Relaxed point defects in Ag2CuPSe4 (I-4)

Each is one defect in a periodic cell, named by the atoms that it adds and removes. Nearby atoms may have rearranged, and its site needn't be the most stable one. Unless it was free, the lattice is the bulk crystal's, which may come from another functional.

One Se vacancy (Ag12Cu6P6Se23, charge +2), relaxed in r2SCAN:
47
Lattice="-8.9093 2.9698 -5.2873 -2.9698 8.9093 5.2873 2.9698 8.9093 -5.2873" pbc="T T T"
P -2.992 11.81 -7.94
Ag -6.01 8.97 -7.85
Se -7.444 13.021 -6.674
Se -7.552 7.174 -6.625
Se -4.233 10.48 -6.593
Cu -6.212 11.259 -5.724
Ag -8.781 9.084 -5.295
Cu -6.136 5.96 -5.194
Cu -6.017 17.736 -5.213
Ag -2.909 8.851 -4.959
Se 1.242 7.493 -4.046
Se -1.057 10.322 -3.987
Se -7.219 4.321 -3.864
Se -4.847 7.528 -3.903
Se -7.25 16.255 -3.866
Se -7.18 10.471 -3.779
Ag -8.985 6.015 -2.691
P 0.067 8.858 -2.71
Ag -3.059 17.764 -2.682
Ag -3.067 5.871 -2.594
P -5.998 8.967 -2.584
Ag -9.019 12.028 -2.506
P -6.054 14.915 -2.54
Ag -2.503 11.335 -2.073
Se -1.371 1.715 -1.464
Se -1.404 7.702 -1.45
Se -10.444 10.067 -1.38
Se -1.437 13.683 -1.441
Se -4.538 4.026 -1.301
Se -7.386 7.706 -1.314
Se -4.633 16.119 -1.292
Se -4.667 10.181 -1.196
Se -7.444 13.761 -1.226
Ag -5.43 6.226 -0.487
Ag 0.053 11.893 -0.164
Cu -2.895 8.988 -0.093
Ag -11.807 11.866 -0.103
Cu -3.006 14.878 -0.078
Cu -2.779 2.948 -0.04
Ag -6.037 12.028 0.094
Se -1.721 4.628 1.219
Se -7.741 10.474 1.289
Se -1.711 10.551 1.28
Se -4.152 13.313 1.329
Se -4.116 7.435 1.362
P -2.956 5.947 2.578
P -2.972 11.885 2.577

One Se vacancy (Ag12Cu6P6Se23, charge +1, atomic moments summing to 0.8 μB), relaxed in r2SCAN:
47
Lattice="-8.9093 2.9698 -5.2873 -2.9698 8.9093 5.2873 2.9698 8.9093 -5.2873" pbc="T T T"
P -3.004 11.821 -7.942
Ag -5.991 8.975 -7.825
Se -7.478 13.02 -6.656
Se -7.569 7.167 -6.61
Se -4.225 10.519 -6.556
Cu -6.225 11.272 -5.719
Ag -8.796 9.084 -5.303
Cu -6.106 5.955 -5.209
Cu -6.017 17.742 -5.214
Ag -2.898 8.812 -4.996
Se 1.242 7.482 -4.021
Se -1.066 10.311 -3.981
Se -7.225 4.343 -3.85
Se -4.849 7.539 -3.92
Se -7.241 16.257 -3.855
Se -7.186 10.456 -3.775
Ag -9.009 6.024 -2.666
P 0.062 8.856 -2.71
P -5.97 14.811 -2.659
Ag -3.081 17.756 -2.687
Ag -3.075 5.886 -2.622
P -5.999 8.953 -2.585
Ag -9.005 12.053 -2.476
Ag -2.488 11.325 -2.051
Se -1.385 1.702 -1.465
Se -1.415 7.7 -1.45
Se -10.444 10.073 -1.383
Se -1.448 13.696 -1.436
Se -4.524 4.031 -1.317
Se -7.383 7.699 -1.299
Se -4.636 16.096 -1.337
Se -4.67 10.175 -1.198
Se -7.41 13.769 -1.247
Ag -5.416 6.225 -0.492
Cu -2.89 9.004 -0.092
Ag -11.809 11.868 -0.093
Ag 0.058 11.931 -0.147
Cu -3.028 14.887 -0.076
Cu -2.784 2.945 -0.033
Ag -6.038 12.035 0.087
Se -1.729 4.627 1.231
Se -7.754 10.487 1.287
Se -1.711 10.558 1.291
Se -4.151 13.31 1.33
Se -4.108 7.438 1.359
P -2.96 5.949 2.585
P -2.976 11.885 2.593

One Ag vacancy (Ag11Cu6P6Se24, charge -1), loosely relaxed in r2SCAN:
47
Lattice="-8.9093 2.9698 -5.2873 -2.9698 8.9093 5.2873 2.9698 8.9093 -5.2873" pbc="T T T"
Ag -5.952 8.902 -7.936
Se -7.472 13.126 -6.759
Se -4.359 10.669 -6.663
Se -7.516 7.146 -6.599
Cu -5.969 11.906 -5.363
Ag -2.952 8.936 -5.279
Ag -8.861 14.819 -5.339
Ag -8.861 3.024 -5.21
Cu -5.967 5.907 -5.243
Ag -8.942 8.895 -5.203
Se -4.733 7.532 -3.963
Se 1.193 7.508 -3.951
Se -7.098 10.319 -3.96
Se -4.745 13.453 -3.984
Se -7.123 16.245 -3.952
Se -1.158 10.285 -3.947
Se -7.154 4.413 -3.801
P -5.93 2.961 -2.682
Ag -2.934 11.885 -2.677
P -5.943 14.829 -2.667
Ag -3.019 5.914 -2.645
P -5.947 8.898 -2.635
P 0.017 8.892 -2.609
Ag -8.916 11.837 -2.649
Ag -2.963 17.819 -2.632
Se -7.406 7.679 -1.511
Se -1.419 7.673 -1.355
Se -4.524 10.139 -1.37
Se -7.363 13.653 -1.358
Se -1.408 13.656 -1.354
Se -1.387 1.777 -1.329
Se -4.55 4.152 -1.313
Se -10.523 10.131 -1.318
Se -4.563 16.041 -1.34
Ag -5.978 6.008 -0.07
Cu -8.881 8.895 -0.062
Cu -2.931 3.029 0.033
Cu -2.97 8.92 -0.012
Ag -5.932 11.894 -0.005
Cu -2.976 14.856 -0.008
Se -4.183 7.339 1.344
Se -7.686 10.452 1.324
Se -1.756 10.492 1.335
Se -4.156 13.268 1.365
Se -1.723 4.492 1.486
P -2.966 5.921 2.615
P -2.957 11.869 2.657

One Cu vacancy (Ag12Cu5P6Se24, charge -1), relaxed in r2SCAN:
47
Lattice="-8.9093 2.9698 -5.2873 -2.9698 8.9093 5.2873 2.9698 8.9093 -5.2873" pbc="T T T"
Ag -5.929 11.882 -10.527
P -2.963 11.867 -7.925
Ag -5.854 9.043 -7.783
Ag -6.038 14.713 -7.812
Se -7.55 7.184 -6.622
Se -4.397 10.914 -6.54
Se -7.513 12.885 -6.533
Ag -3.073 8.998 -5.38
Ag -8.802 14.831 -5.389
Cu -5.957 5.979 -5.313
Ag -8.878 9.018 -5.164
Ag -3.004 14.731 -5.16
Se -4.981 13.449 -4.053
Se -6.924 10.299 -4.028
Se -7.11 4.382 -3.932
Se -4.71 7.481 -3.937
Se 1.185 7.502 -3.93
Se -1.222 10.304 -3.936
Se -7.178 16.313 -3.9
Ag -8.776 11.747 -2.763
Ag -3.121 11.978 -2.764
Ag -2.937 5.912 -2.668
P -5.946 8.865 -2.662
P 0.009 14.819 -2.65
P -5.962 14.863 -2.67
P -0.021 8.914 -2.632
Ag -2.979 17.796 -2.644
Se -1.394 1.76 -1.358
Se -4.515 4.195 -1.364
Se -7.323 7.653 -1.35
Se -1.432 7.693 -1.362
Se -10.485 10.129 -1.366
Se -1.411 13.616 -1.377
Se -7.376 13.665 -1.38
Se -4.55 10.097 -1.35
Se -4.583 16.071 -1.317
Cu -2.974 2.975 0.001
Cu -8.903 8.903 -0.044
Cu -2.971 8.933 0.007
Ag -5.95 11.896 -0.048
Cu -2.971 14.857 -0.027
Se -4.154 7.299 1.332
Se -7.708 10.482 1.325
Se -1.719 10.48 1.344
Se -4.141 13.234 1.319
Se -1.73 4.525 1.355
P -2.941 11.856 2.634

One P vacancy (Ag12Cu6P5Se24, charge -5), loosely relaxed in r2SCAN:
47
Lattice="-8.9093 2.9698 -5.2873 -2.9698 8.9093 5.2873 2.9698 8.9093 -5.2873" pbc="T T T"
Ag -5.922 11.916 -10.469
P -2.992 11.803 -7.949
Ag -6.847 15.455 -6.828
Se -7.463 7.121 -6.656
Se -4.351 10.508 -6.728
Se -7.617 12.882 -6.341
Ag -2.861 8.744 -5.333
Ag -8.877 8.904 -5.335
Cu -5.68 11.891 -5.332
Ag -3.263 14.771 -5.268
Cu -6.051 5.673 -5.195
Cu -6.414 18.092 -5.239
Se -6.87 16.036 -4.217
Se -4.788 7.441 -4.028
Se -7.002 10.211 -4.001
Se -1.016 10.172 -3.972
Se 1.338 7.373 -3.822
Se -4.689 13.292 -3.788
Se -7.294 4.423 -3.609
Ag -3.066 11.492 -3.181
Ag -8.599 17.544 -3.051
Ag -3.037 5.792 -2.832
P -5.874 8.839 -2.614
P 0.093 8.781 -2.554
Ag -8.26 11.804 -2.315
Ag -2.678 17.592 -2.312
Se -1.625 13.738 -1.694
Se -10.478 10.428 -1.587
Se -4.498 16.075 -1.498
Se -1.37 1.805 -1.378
Se -1.489 7.606 -1.429
Se -4.574 4.152 -1.337
Se -7.348 7.859 -1.266
Se -4.533 10.145 -1.315
Se -7.317 13.882 -1.31
Ag -6.138 11.984 -0.089
Cu -2.976 15.033 -0.08
Cu -2.94 3.029 0.006
Cu -2.873 9.031 -0.01
Ag -0.296 12.555 0.151
Se -4.131 7.314 1.109
Se -4.122 13.276 1.191
Se -1.644 10.558 1.349
Se -1.698 4.533 1.413
Se -7.743 10.429 1.377
P -3.014 6.022 2.547
P -2.925 11.918 2.566

One P vacancy (Ag12Cu6P5Se24, charge -4, atomic moments summing to 0.8 μB), loosely relaxed in r2SCAN:
47
Lattice="-8.9093 2.9698 -5.2873 -2.9698 8.9093 5.2873 2.9698 8.9093 -5.2873" pbc="T T T"
Ag -5.941 11.952 -10.449
P -2.989 11.827 -7.937
Ag -6.857 15.458 -6.805
Se -7.429 7.1 -6.673
Se -4.327 10.501 -6.703
Se -7.624 12.879 -6.371
Ag -8.862 8.859 -5.35
Cu -5.969 5.649 -5.25
Ag -2.804 8.746 -5.32
Cu -5.707 11.836 -5.317
Ag -3.216 14.81 -5.335
Cu -6.385 18.081 -5.246
Se -6.869 16.05 -4.202
Se -4.747 7.445 -4.032
Se -7.022 10.192 -3.99
Se 1.297 7.395 -3.854
Se -1.048 10.206 -3.931
Se -4.646 13.279 -3.884
Se -7.259 4.439 -3.637
Ag -8.607 17.591 -3.054
Ag -3.067 11.52 -2.978
Ag -3.009 5.785 -2.816
P -5.872 8.829 -2.624
P 0.075 8.773 -2.555
Ag -2.694 17.615 -2.374
Ag -8.339 11.776 -2.32
Se -10.526 10.412 -1.555
Se -1.595 13.755 -1.641
Se -7.279 13.864 -1.453
Se -4.499 16.083 -1.544
Se -1.379 1.809 -1.386
Se -1.485 7.597 -1.406
Se -4.569 4.155 -1.304
Se -7.374 7.874 -1.27
Se -4.575 10.138 -1.272
Ag -6.22 12.013 -0.09
Cu -3.027 15.027 -0.098
Cu -2.921 3.02 0.02
Cu -2.871 9.038 -0.021
Ag -0.287 12.53 0.198
Se -4.129 7.317 1.116
Se -4.133 13.257 1.18
Se -1.694 4.535 1.429
Se -7.751 10.441 1.394
Se -1.641 10.541 1.353
P -3.012 6.023 2.544
P -2.923 11.906 2.562

One interstitial Ag atom (Ag13Cu6P6Se24, charge +1), loosely relaxed in r2SCAN:
49
Lattice="-8.9093 2.9698 -5.2873 -2.9698 8.9093 5.2873 2.9698 8.9093 -5.2873" pbc="T T T"
Ag -6.035 10.358 -7.944
Se -7.546 7.015 -6.707
Se -7.437 13.103 -6.736
Se -4.048 10.662 -6.473
Cu -5.965 5.786 -5.371
Cu -5.913 11.784 -5.42
Cu -0.113 11.799 -5.251
Ag -8.761 8.784 -5.248
Ag -8.828 20.647 -5.213
Ag -2.734 8.647 -5.115
Ag -8.714 14.315 -4.832
Se 0.862 7.62 -4.175
Se -4.855 7.519 -4.113
Se -4.719 13.386 -4.016
Se -7.055 16.207 -3.95
Se -7.152 4.342 -3.887
Se -7.152 10.338 -3.949
Se -1.378 10.431 -3.762
Ag -9.016 12.02 -2.847
P -5.829 2.998 -2.665
Ag -8.96 6.114 -2.743
P -5.972 8.888 -2.713
P -5.904 14.767 -2.7
Ag -3.057 6.284 -2.627
P -0.105 9.002 -2.63
Ag -3.134 17.912 -2.559
Ag -3.119 12.137 -2.348
Se -4.401 4.228 -1.447
Se -7.322 7.685 -1.371
Se -4.535 10.018 -1.406
Se -10.41 10.147 -1.443
Se -7.331 13.568 -1.429
Se -4.454 15.879 -1.363
Se -1.452 1.663 -1.217
Se -1.3 7.689 -1.234
Se -1.11 13.464 -1.202
Cu -3.056 14.292 -0.188
Ag -5.891 5.857 -0.077
Cu -3.141 8.62 -0.08
Cu -8.911 8.912 -0.064
Ag -5.844 11.85 -0.098
Se -1.85 4.594 1.215
Se -2.07 10.41 1.216
Se -7.696 10.509 1.249
Se -4.318 7.287 1.474
Se -4.344 13.264 1.501
Ag -0.865 13.852 1.505
P -2.95 5.951 2.629
P -3.131 11.773 2.691

One interstitial Cu atom (Ag12Cu7P6Se24, charge +1), relaxed in r2SCAN:
49
Lattice="-8.9093 2.9698 -5.2873 -2.9698 8.9093 5.2873 2.9698 8.9093 -5.2873" pbc="T T T"
Ag -6.013 9.126 -7.941
P -3.069 11.987 -7.913
Se -7.396 7.218 -6.659
Se -7.466 13.103 -6.68
Se -4.357 10.722 -6.593
Ag -8.781 14.925 -5.365
Cu -5.931 5.946 -5.263
Ag -8.839 8.916 -5.304
Cu -6.018 11.826 -5.292
Cu -5.864 17.601 -5.289
Ag -2.907 8.988 -5.24
Ag -2.862 14.74 -5.029
Se 1.183 7.591 -4.072
Se -4.742 7.588 -3.991
Se -1.154 10.394 -3.959
Se -4.844 13.454 -3.972
Se -7.223 4.484 -3.879
Se -7.179 10.326 -3.855
Se -7.185 16.288 -3.821
Ag -3.325 17.064 -3.228
Ag -2.97 6.096 -2.67
P 0.037 8.963 -2.708
Ag -3.013 11.934 -2.714
Ag -8.963 6.126 -2.56
P -5.915 8.939 -2.631
Ag -8.994 11.947 -2.589
P -6.022 14.807 -2.594
Se -4.521 4.241 -1.408
Se -1.312 7.747 -1.389
Se -10.371 10.001 -1.37
Se -1.378 13.653 -1.426
Se -1.18 1.774 -1.322
Se -7.172 7.63 -1.276
Se -4.514 10.173 -1.346
Se -7.353 13.582 -1.27
Se -4.638 16.006 -1.278
Cu -2.94 2.957 -0.17
Cu -2.836 9.051 -0.116
Cu -2.923 14.847 -0.079
Ag -11.671 11.732 0.034
Ag -5.819 11.894 0.139
Se -1.741 4.53 1.25
Se -3.95 7.374 1.251
Se -7.832 10.576 1.263
Se -1.674 10.58 1.28
Se -4.095 13.363 1.395
P -2.904 5.904 2.591
P -2.836 11.965 2.609
Cu -6.02 10.707 2.667

One interstitial P atom (Ag12Cu6P7Se24, charge +3), loosely relaxed in r2SCAN:
49
Lattice="-8.9093 2.9698 -5.2873 -2.9698 8.9093 5.2873 2.9698 8.9093 -5.2873" pbc="T T T"
Ag -5.418 9.381 -8.386
Se -7.604 7.042 -6.864
Se -4.252 10.797 -6.589
Se -7.537 13.173 -6.55
Cu -5.996 5.899 -5.398
Ag -2.876 8.883 -5.338
Cu -0.109 11.812 -5.321
Cu -5.937 11.925 -5.289
Ag -8.824 20.609 -5.257
Ag -8.785 8.712 -5.236
Ag -8.908 14.662 -4.904
Se -4.835 7.578 -4.152
Se -7.183 4.382 -3.98
Se -7.176 10.324 -4.015
Se -4.689 13.453 -3.95
Se 1.157 7.581 -3.853
Se -1.258 10.315 -3.857
Se -6.921 16.194 -3.934
Ag -8.948 11.999 -2.853
P -5.994 8.9 -2.763
P -5.892 3.037 -2.714
Ag -8.972 6.013 -2.693
Ag -3.196 6.286 -2.571
Ag -3.019 11.909 -2.594
P -0.089 8.987 -2.516
P -5.828 14.733 -2.536
Ag -3.223 17.797 -2.517
Se -10.432 10.12 -1.486
Se -4.553 10.055 -1.455
Se -4.471 4.221 -1.44
Se -7.329 7.694 -1.412
Se -1.282 13.546 -1.407
Se -7.367 13.591 -1.395
Se -1.33 7.625 -1.25
Se -1.485 1.597 -1.237
Se -4.441 15.865 -1.137
Cu -3.154 8.633 -0.158
Ag -5.904 5.924 -0.101
Cu -8.896 8.959 -0.105
Ag -5.931 11.792 -0.128
Cu -2.904 14.529 0.284
Se -1.837 4.524 1.213
Se -2.063 10.328 1.21
Se -7.714 10.488 1.295
Se -4.31 7.325 1.423
Se -4.47 13.191 1.525
P -1.11 13.662 1.468
P -2.961 5.945 2.542
P -3.244 11.67 2.62

One interstitial P atom (Ag12Cu6P7Se24, charge +1), loosely relaxed in r2SCAN:
49
Lattice="-8.9093 2.9698 -5.2873 -2.9698 8.9093 5.2873 2.9698 8.9093 -5.2873" pbc="T T T"
Ag -5.998 14.783 -7.996
Se -7.487 7.153 -6.85
Se -4.339 10.704 -6.729
Se -7.577 13.209 -6.547
Cu -6.037 5.978 -5.394
Ag -8.734 8.821 -5.369
Cu -5.872 11.958 -5.365
Ag -2.875 8.961 -5.315
Ag -8.921 20.626 -5.225
Ag -8.859 14.546 -4.653
Se -4.784 7.571 -4.077
Se -6.783 16.058 -4.059
Se -7.117 4.348 -4.032
Se -7.111 10.362 -4.03
Se -4.537 13.395 -3.952
Se -1.297 10.483 -3.858
Se 1.14 7.625 -3.702
Ag -8.188 18.282 -3.533
Ag -8.809 12.082 -2.852
P -5.892 3.021 -2.688
P -6.012 8.895 -2.742
Ag -3.29 11.591 -2.678
Ag -3.043 6.263 -2.578
P -5.742 14.737 -2.597
P -0.158 9.082 -2.524
Ag -2.995 17.84 -2.443
Se -7.437 7.702 -1.48
Se -10.36 10.265 -1.481
Se -4.515 4.235 -1.407
Se -1.153 13.561 -1.423
Se -7.306 13.689 -1.37
Se -4.714 9.985 -1.258
Se -1.388 7.773 -1.179
Se -4.42 15.958 -1.198
Se -1.414 1.72 -1.138
Ag -5.95 6.02 -0.19
Cu -8.866 9.077 -0.082
Ag -6.008 11.885 -0.08
Cu -3.019 3.04 -0.011
Cu -3.189 8.713 -0.006
Cu -3.145 14.824 0.514
P -1.065 13.887 0.747
Se -1.707 4.618 1.205
Se -2.087 10.336 1.388
Se -7.646 10.458 1.403
Se -4.314 7.274 1.452
Se -4.47 13.179 1.576
P -2.799 6.039 2.535
P -3.112 11.815 2.746

One interstitial P atom (Ag12Cu6P7Se24, charge +2, atomic moments summing to 0.7 μB), loosely relaxed in r2SCAN:
49
Lattice="-8.9093 2.9698 -5.2873 -2.9698 8.9093 5.2873 2.9698 8.9093 -5.2873" pbc="T T T"
Ag -5.397 9.43 -8.419
Se -7.589 7.061 -6.871
Se -4.245 10.793 -6.594
Se -7.568 13.191 -6.57
Cu -5.99 5.889 -5.425
Ag -2.853 8.852 -5.358
Ag -8.793 8.722 -5.262
Cu -0.103 11.817 -5.318
Cu -5.966 11.917 -5.335
Ag -8.829 20.596 -5.248
Ag -8.887 14.663 -4.856
Se -4.839 7.574 -4.162
Se -7.169 4.374 -3.988
Se -7.179 10.321 -4.025
Se -4.643 13.367 -3.961
Se 1.079 7.634 -3.893
Se -1.326 10.374 -3.857
Se -6.88 16.145 -3.917
Ag -8.947 12.006 -2.854
P -5.996 8.899 -2.763
P -5.883 3.041 -2.701
Ag -8.97 5.993 -2.694
Ag -3.192 6.302 -2.571
P -0.121 9.019 -2.563
P -5.786 14.692 -2.585
Ag -2.988 11.943 -2.52
Ag -3.226 17.783 -2.495
Se -10.417 10.132 -1.491
Se -4.466 4.234 -1.44
Se -7.348 7.688 -1.428
Se -4.573 10.04 -1.439
Se -7.347 13.581 -1.416
Se -1.336 7.65 -1.264
Se -1.232 13.587 -1.33
Se -1.483 1.595 -1.226
Se -4.429 15.826 -1.153
Ag -5.922 5.924 -0.104
Cu -3.158 8.632 -0.15
Cu -8.909 8.943 -0.094
Ag -5.948 11.787 -0.122
Cu -2.911 14.526 0.325
Se -1.831 4.533 1.214
Se -2.079 10.322 1.225
Se -7.723 10.473 1.308
Se -4.318 7.32 1.427
Se -4.491 13.175 1.543
P -1.084 13.681 1.482
P -2.959 5.952 2.55
P -3.244 11.672 2.626

Se in place of one Ag atom (Ag11Cu6P6Se25, charge +1), loosely relaxed in r2SCAN:
48
Lattice="-8.9093 2.9698 -5.2873 -2.9698 8.9093 5.2873 2.9698 8.9093 -5.2873" pbc="T T T"
Ag -5.86 11.913 -10.384
Ag -5.98 8.81 -7.912
Se -6.478 14.925 -7.878
Se -4.376 10.642 -6.703
Se -7.498 7.074 -6.573
Se -7.658 13.068 -6.62
Ag -2.91 8.918 -5.413
Cu -5.909 11.953 -5.399
Ag -8.876 8.88 -5.308
Cu 0.013 11.77 -5.289
Cu -5.891 5.908 -5.21
Ag -8.869 14.913 -5.077
Se 1.184 7.46 -3.961
Se -4.66 7.558 -3.994
Se -7.093 10.35 -4.034
Se -4.716 13.501 -4.022
Se -1.244 10.264 -3.913
Se -7.043 16.309 -3.925
Se -7.046 4.364 -3.787
P -5.856 2.888 -2.655
P -0.086 8.79 -2.71
P -5.852 8.979 -2.736
Ag -8.882 11.884 -2.701
Ag -2.966 11.993 -2.692
P -5.915 14.838 -2.666
Ag -3.096 5.883 -2.601
Ag -2.959 17.806 -2.635
P -0.06 14.936 -2.522
Se -7.352 7.773 -1.578
Se -4.485 10.177 -1.406
Se -7.338 13.652 -1.379
Se -1.347 1.688 -1.3
Se -1.446 7.66 -1.329
Se -10.484 10.174 -1.305
Se -1.378 13.619 -1.295
Se -4.496 15.996 -1.348
Se -4.558 4.109 -1.245
Ag -6.003 6.05 -0.168
Cu -8.817 8.935 -0.079
Cu -3.02 8.924 -0.014
Ag -5.864 11.939 -0.045
Cu -2.99 14.762 0.021
Se -4.175 7.293 1.315
Se -7.597 10.459 1.296
Se -1.793 10.474 1.335
Se -1.833 4.523 1.367
Se -4.181 13.269 1.449
P -2.974 11.836 2.686

Se in place of one Cu atom (Ag12Cu5P6Se25, charge +1), loosely relaxed in r2SCAN:
48
Lattice="-8.9093 2.9698 -5.2873 -2.9698 8.9093 5.2873 2.9698 8.9093 -5.2873" pbc="T T T"
Ag -6.259 8.86 -8.232
Ag -6.335 14.696 -7.831
Se -4.417 10.515 -7.038
Se -7.572 7.226 -6.637
Se -7.558 12.701 -6.642
Ag -8.61 14.816 -5.692
Cu -6.061 5.973 -5.279
Ag -3.063 9.073 -5.346
Ag -8.776 9.187 -5.26
Ag -3.031 14.7 -5.091
Se -5.412 11.663 -4.508
Se 1.196 7.659 -4.25
Se -1.179 10.347 -4.08
Se -4.795 7.577 -3.993
Se -7.159 16.237 -3.988
Se -7.212 4.45 -3.876
Se -7.21 10.383 -3.445
Se -4.47 13.415 -3.22
P -5.973 2.932 -2.784
P -0.059 8.863 -2.829
Ag -3.184 5.863 -2.668
P -5.914 8.745 -2.462
P -6.058 14.988 -2.538
Ag -9.463 12.214 -2.335
Ag -2.655 11.307 -2.174
Se -1.42 1.797 -1.521
Se -1.46 7.62 -1.548
Se -1.36 13.611 -1.417
Se -4.654 4.11 -1.336
Se -7.387 7.488 -1.347
Se -10.44 10.009 -1.307
Se -7.446 13.718 -1.32
Se -4.591 16.169 -1.332
Se -4.626 9.95 -1.048
Ag -11.697 12.037 -0.236
Cu -2.878 3.055 -0.104
Ag -5.833 12.089 -0.084
Cu -2.938 14.879 -0.14
Cu -8.767 8.829 0.037
Cu -2.733 8.886 0.011
Se -7.657 10.613 1.125
Se -1.664 4.604 1.245
Se -1.717 10.722 1.163
Se -4.1 7.319 1.313
Se -4.16 13.434 1.331
Ag -6.017 8.929 2.461
P -2.934 5.908 2.588
P -2.995 11.974 2.551

Se in place of one P atom (Ag12Cu6P5Se25, charge +1), relaxed in r2SCAN:
48
Lattice="-8.9093 2.9698 -5.2873 -2.9698 8.9093 5.2873 2.9698 8.9093 -5.2873" pbc="T T T"
Ag -5.955 8.872 -7.942
P -2.927 11.825 -7.938
Ag -5.936 14.874 -7.885
Se -4.326 10.6 -6.674
Se -7.559 7.185 -6.608
Se -7.497 13.073 -6.639
Cu -5.905 11.799 -5.392
Ag -8.915 2.995 -5.273
Ag -8.912 8.992 -5.259
Cu -6.086 5.964 -5.215
Ag -2.955 8.934 -5.152
Se -4.644 13.353 -4.188
Se -7.207 16.31 -4.05
Se -7.16 4.32 -3.888
Se -4.782 7.523 -3.924
Se 1.229 7.515 -3.926
Se -1.15 10.332 -3.942
Se -7.137 10.35 -3.905
Ag -2.923 5.957 -2.701
Ag -3.024 11.862 -2.738
P -0.021 14.799 -2.676
P -5.948 8.936 -2.635
P 0.003 8.907 -2.649
Se -5.95 14.772 -2.635
Ag -2.912 17.773 -2.62
Ag -8.94 11.881 -2.547
Se -1.387 1.766 -1.372
Se -4.486 4.161 -1.399
Se -1.419 7.729 -1.375
Se -1.455 13.633 -1.398
Se -7.338 7.74 -1.336
Se -10.552 10.111 -1.345
Se -4.531 10.134 -1.339
Se -4.477 16.162 -1.212
Se -7.514 13.566 -1.104
Ag -5.854 5.934 -0.087
Ag -0.019 11.902 -0.061
Cu -2.94 2.981 -0.029
Cu -8.97 8.947 -0.047
Cu -2.969 8.934 0.001
Ag -5.931 11.854 0.036
Cu -2.959 14.903 0.012
Se -1.748 4.538 1.327
Se -4.143 7.321 1.317
Se -1.732 10.472 1.344
Se -4.123 13.256 1.332
Se -7.699 10.417 1.354
P -2.944 11.86 2.633

Ag in place of one Se atom (Ag13Cu6P6Se23, charge +1), relaxed in r2SCAN:
48
Lattice="-8.9093 2.9698 -5.2873 -2.9698 8.9093 5.2873 2.9698 8.9093 -5.2873" pbc="T T T"
Ag -5.948 11.847 -10.553
Ag -5.766 9.218 -7.547
Se -7.472 7.129 -6.683
Se -7.571 13.099 -6.682
Se -4.108 10.957 -6.156
Cu -6.325 11.357 -5.704
Cu -5.975 5.795 -5.384
Ag -8.79 8.936 -5.365
Ag -8.863 14.951 -5.278
Ag -2.949 8.635 -5.232
Cu -6.061 17.749 -5.225
Ag -4.765 13.087 -4.291
Se -1.145 10.196 -4.066
Se -4.905 7.503 -4.024
Se -7.215 4.414 -3.865
Se 1.269 7.422 -3.867
Se -7.264 10.392 -3.796
Se -7.21 16.27 -3.772
Ag -2.978 6.098 -2.768
P -5.87 14.737 -2.754
P 0.007 8.858 -2.68
P -5.916 3.116 -2.598
Ag -8.965 6.075 -2.644
P -5.977 8.928 -2.648
Ag -2.741 11.677 -2.551
Ag -9.066 12.087 -2.491
Se -1.356 1.753 -1.37
Se -4.365 4.235 -1.398
Se -1.405 7.707 -1.364
Se -4.539 10.149 -1.372
Se -1.44 13.644 -1.412
Se -4.502 16.007 -1.447
Se -7.364 7.748 -1.256
Se -10.498 10.098 -1.344
Se -7.227 13.595 -1.312
Ag -5.684 6.066 -0.25
Cu -2.892 2.949 -0.001
Cu -2.984 8.915 -0.024
Cu -2.969 14.852 -0.016
Ag -5.94 11.772 0.135
Se -1.765 4.613 1.264
Se -1.782 10.531 1.27
Se -4.175 13.284 1.334
Se -4.191 7.403 1.404
Se -7.875 10.511 1.389
P -2.98 5.95 2.606
P -2.963 11.896 2.607
Ag -6.015 9.023 2.653

Cu in place of one Se atom (Ag12Cu7P6Se23, charge +1), relaxed in r2SCAN:
48
Lattice="-8.9093 2.9698 -5.2873 -2.9698 8.9093 5.2873 2.9698 8.9093 -5.2873" pbc="T T T"
Ag -5.859 9.165 -7.763
Se -7.49 7.158 -6.687
Se -7.437 13.106 -6.714
Se -4.095 10.623 -6.415
Cu -6.109 11.44 -5.666
Cu -6.065 5.831 -5.321
Ag -8.797 8.968 -5.3
Ag -8.864 14.829 -5.31
Cu -5.995 17.704 -5.324
Ag -2.766 8.587 -5.026
Ag -3.16 14.367 -4.877
Se -4.875 7.519 -4.015
Se 1.208 7.474 -3.959
Se -1.134 10.316 -3.956
Cu -5.293 13.084 -3.966
Se -7.207 16.263 -3.87
Se -7.233 4.379 -3.83
Se -7.175 10.45 -3.811
Ag -2.981 12.132 -2.95
Ag -2.994 6.075 -2.702
P 0.031 8.894 -2.659
P -5.944 14.787 -2.7
P -5.914 3.023 -2.619
P -5.89 8.981 -2.623
Ag -8.742 6.251 -2.523
Ag -9.014 12.116 -2.505
Se -4.4 10.264 -1.523
Se -4.497 16.036 -1.494
Se -1.4 1.766 -1.385
Se -10.467 10.116 -1.371
Se -1.388 13.642 -1.421
Se -4.535 4.277 -1.324
Se -1.376 7.741 -1.334
Se -7.258 13.661 -1.238
Se -7.099 7.771 -1.097
Cu -2.932 3.024 -0.052
Cu -3.054 8.933 -0.05
Cu -2.991 14.823 -0.071
Ag -5.855 11.742 0.058
Se -4.206 7.246 1.242
Se -1.692 4.56 1.316
Se -7.804 10.518 1.295
Se -1.812 10.507 1.279
Se -4.19 13.306 1.352
Ag -5.91 8.968 2.498
P -2.938 5.948 2.582
P -2.981 11.9 2.611
Ag -2.965 8.901 5.267
